Relaxed surfaces of Pt5ZrAl (P4/mmm)

Miller indices refer to the conventional cell with roughly a = 4.0 Å, c = 7.1 Å. A slab's termination, or an adsorbate's site, needn't be the most stable one. Unless it was free, the lattice is the bulk crystal's, which may come from another functional.

A (001) slab (4 Al, 20 Pt and 4 Zr atoms), relaxed in r2SCAN:
28
Lattice="5.6623 0 0 0 5.6623 0 0 0 29.1828" pbc="T T F"
Al 0 0 7.861
Pt 1.481 1.481 9.056
Pt 4.181 1.481 9.056
Pt 1.481 4.181 9.056
Pt 4.181 4.181 9.056
Pt 0 0 10.978
Zr 2.831 0 11.06
Zr 0 2.831 11.06
Pt 2.831 2.831 11.093
Pt 1.406 1.406 13.067
Pt 4.256 1.406 13.067
Pt 1.406 4.256 13.067
Pt 4.256 4.256 13.067
Al 0 0 14.616
Al 2.831 2.831 14.567
Pt 1.425 1.425 16.116
Pt 4.237 1.425 16.116
Pt 1.425 4.237 16.116
Pt 4.237 4.237 16.116
Pt 0 0 18.09
Zr 2.831 0 18.123
Zr 0 2.831 18.123
Pt 2.831 2.831 18.205
Pt 1.35 1.35 20.126
Pt 4.312 1.35 20.126
Pt 1.35 4.312 20.126
Pt 4.312 4.312 20.126
Al 2.831 2.831 21.322

A (001) slab (2 Al, 10 Pt and 2 Zr atoms), relaxed in r2SCAN with the first 7 atoms held:
14
Lattice="4.0039 0 0 0 4.0039 0 0 0 27.657" pbc="T T F"
Pt 0 0 11.046
Zr 2.002 2.002 11.046
Pt 2.002 0 13.066
Pt 0 2.002 13.066
Al 0 0 14.591
Pt 2.002 0 16.117
Pt 0 2.002 16.117
Al 0 0 7.657
Pt 2.002 0 9.011
Pt 0 2.002 9.011
Zr 2.002 2.002 18.131
Pt 0 0 18.173
Pt 2.002 0 20.055
Pt 0 2.002 20.055

A (112) slab (5 Al, 25 Pt and 5 Zr atoms), relaxed in r2SCAN:
35
Lattice="5.6623 0 0 0 9.0747 0 0 0 24.1579" pbc="T T F"
Pt 1.362 3.119 7.528
Pt 4.3 3.119 7.528
Pt 0 5.502 7.569
Al 2.831 0.964 7.658
Zr 2.831 5.553 7.775
Pt 1.398 7.94 7.845
Pt 4.265 7.94 7.845
Pt 1.413 1.275 9.702
Pt 4.249 1.275 9.702
Pt 2.831 3.724 9.847
Zr 0 3.767 9.815
Al 0 8.297 9.87
Pt 1.413 6.206 10.059
Pt 4.25 6.206 10.059
Pt 1.414 8.636 11.932
Pt 4.249 8.636 11.932
Pt 0 2.008 12.079
Zr 2.831 2.008 12.079
Al 2.831 6.546 12.079
Pt 1.414 4.456 12.226
Pt 4.249 4.456 12.226
Pt 1.413 6.886 14.099
Pt 4.25 6.886 14.099
Zr 0 0.25 14.343
Pt 2.831 0.293 14.311
Al 0 4.795 14.288
Pt 1.413 2.742 14.456
Pt 4.249 2.742 14.456
Pt 1.398 5.152 16.313
Pt 4.265 5.152 16.313
Zr 2.831 7.538 16.383
Al 2.831 3.053 16.5
Pt 1.362 0.898 16.63
Pt 4.3 0.898 16.63
Pt 0 7.589 16.589

A (113) slab (12 Al, 60 Pt and 12 Zr atoms), relaxed in r2SCAN:
84
Lattice="5.6623 0 0 0 22.1294 0 0 0 25.887" pbc="T T F"
Al 0 2.649 7.727
Pt 1.499 4.567 7.75
Pt 4.163 4.567 7.75
Pt 1.404 15.53 7.889
Pt 4.258 15.53 7.889
Pt 2.831 6.842 8.331
Pt 0 17.788 8.336
Zr 0 6.807 8.536
Zr 2.831 17.814 8.606
Pt 1.431 9.116 9.094
Pt 4.232 9.116 9.094
Pt 1.388 20.085 9.09
Pt 4.275 20.085 9.09
Al 2.831 22.126 9.239
Al 0 11.177 9.292
Pt 1.453 2.084 9.553
Pt 4.209 2.084 9.553
Pt 1.457 13.235 9.579
Pt 4.205 13.235 9.579
Zr 2.831 4.557 10.138
Pt 0 4.489 10.155
Zr 0 15.629 10.204
Pt 2.831 15.561 10.237
Pt 1.422 6.897 10.881
Pt 4.241 6.897 10.881
Pt 1.406 17.967 10.955
Pt 4.256 17.967 10.955
Al 2.831 8.991 11.131
Al 0 20.063 11.17
Pt 1.421 11.057 11.372
Pt 4.241 11.057 11.372
Pt 1.422 22.109 11.376
Pt 4.24 22.109 11.376
Zr 0 2.346 12.032
Pt 2.831 2.365 12.026
Pt 0 13.411 12.013
Zr 2.831 13.408 12.045
Pt 1.413 4.722 12.639
Pt 4.249 4.722 12.639
Pt 1.416 15.787 12.693
Pt 4.246 15.787 12.693
Al 0 6.821 12.908
Al 2.831 17.878 12.979
Pt 1.415 8.913 13.194
Pt 4.248 8.913 13.194
Pt 1.418 19.977 13.248
Pt 4.244 19.977 13.248
Zr 0 11.291 13.842
Pt 0 0.206 13.861
Zr 2.831 0.224 13.855
Pt 2.831 11.288 13.874
Pt 1.409 2.591 14.511
Pt 4.253 2.591 14.511
Pt 1.41 13.643 14.515
Pt 4.252 13.643 14.515
Al 2.831 4.636 14.717
Al 0 15.708 14.756
Pt 1.425 6.732 14.932
Pt 4.237 6.732 14.932
Pt 1.41 17.803 15.006
Pt 4.253 17.803 15.006
Pt 0 9.138 15.65
Zr 2.831 9.071 15.683
Zr 0 20.143 15.749
Pt 2.831 20.211 15.732
Pt 1.378 0.486 16.335
Pt 4.284 0.486 16.335
Pt 1.374 11.464 16.308
Pt 4.288 11.464 16.308
Al 0 2.573 16.648
Al 2.831 13.523 16.596
Pt 1.443 4.614 16.797
Pt 4.219 4.614 16.797
Pt 1.4 15.584 16.793
Pt 4.262 15.584 16.793
Zr 0 6.885 17.281
Zr 2.831 17.893 17.351
Pt 2.831 6.912 17.551
Pt 0 17.857 17.556
Pt 1.427 9.169 17.998
Pt 4.235 9.169 17.998
Pt 1.332 20.133 18.137
Pt 4.33 20.133 18.137
Al 2.831 22.051 18.16

A (111) slab (8 Al, 40 Pt and 8 Zr atoms), relaxed in r2SCAN:
56
Lattice="5.6623 0 0 0 15.2714 0 0 0 25.5174" pbc="T T F"
Al 0 2.985 7.984
Pt 1.471 1.078 8.128
Pt 4.191 1.078 8.128
Pt 1.451 9.044 8.509
Pt 4.212 9.044 8.509
Pt 2.831 14.013 8.726
Pt 0 6.706 8.83
Zr 0 14.112 8.845
Zr 2.831 6.771 8.99
Pt 1.431 4.377 9.345
Pt 4.231 4.377 9.345
Pt 1.485 11.746 9.333
Pt 4.178 11.746 9.333
Al 2.831 2.287 9.907
Al 0 9.956 10.294
Pt 1.427 0.266 10.775
Pt 4.235 0.266 10.775
Pt 1.416 7.985 11.051
Pt 4.247 7.985 11.051
Zr 2.831 13.117 11.343
Zr 0 5.586 11.418
Pt 0 13.08 11.354
Pt 2.831 5.573 11.497
Pt 1.436 3.131 11.905
Pt 4.226 3.131 11.905
Pt 1.422 10.778 12.157
Pt 4.24 10.778 12.157
Al 0 1.196 12.587
Al 2.831 8.826 12.931
Pt 1.409 14.516 13.36
Pt 4.253 14.516 13.36
Pt 1.395 6.891 13.612
Pt 4.267 6.891 13.612
Pt 0 4.449 14.02
Zr 2.831 4.437 14.099
Zr 0 12.177 14.174
Pt 2.831 12.214 14.164
Pt 1.416 2.037 14.466
Pt 4.247 2.037 14.466
Pt 1.404 9.757 14.743
Pt 4.259 9.757 14.743
Al 2.831 0.067 15.224
Al 0 7.736 15.61
Pt 1.4 5.646 16.172
Pt 4.262 5.646 16.172
Pt 1.346 13.548 16.184
Pt 4.316 13.548 16.184
Zr 0 3.252 16.527
Pt 2.831 3.317 16.687
Zr 2.831 11.182 16.672
Pt 0 11.281 16.792
Pt 1.38 0.978 17.008
Pt 4.282 0.978 17.008
Pt 1.36 8.945 17.39
Pt 4.302 8.945 17.39
Al 2.831 7.038 17.533
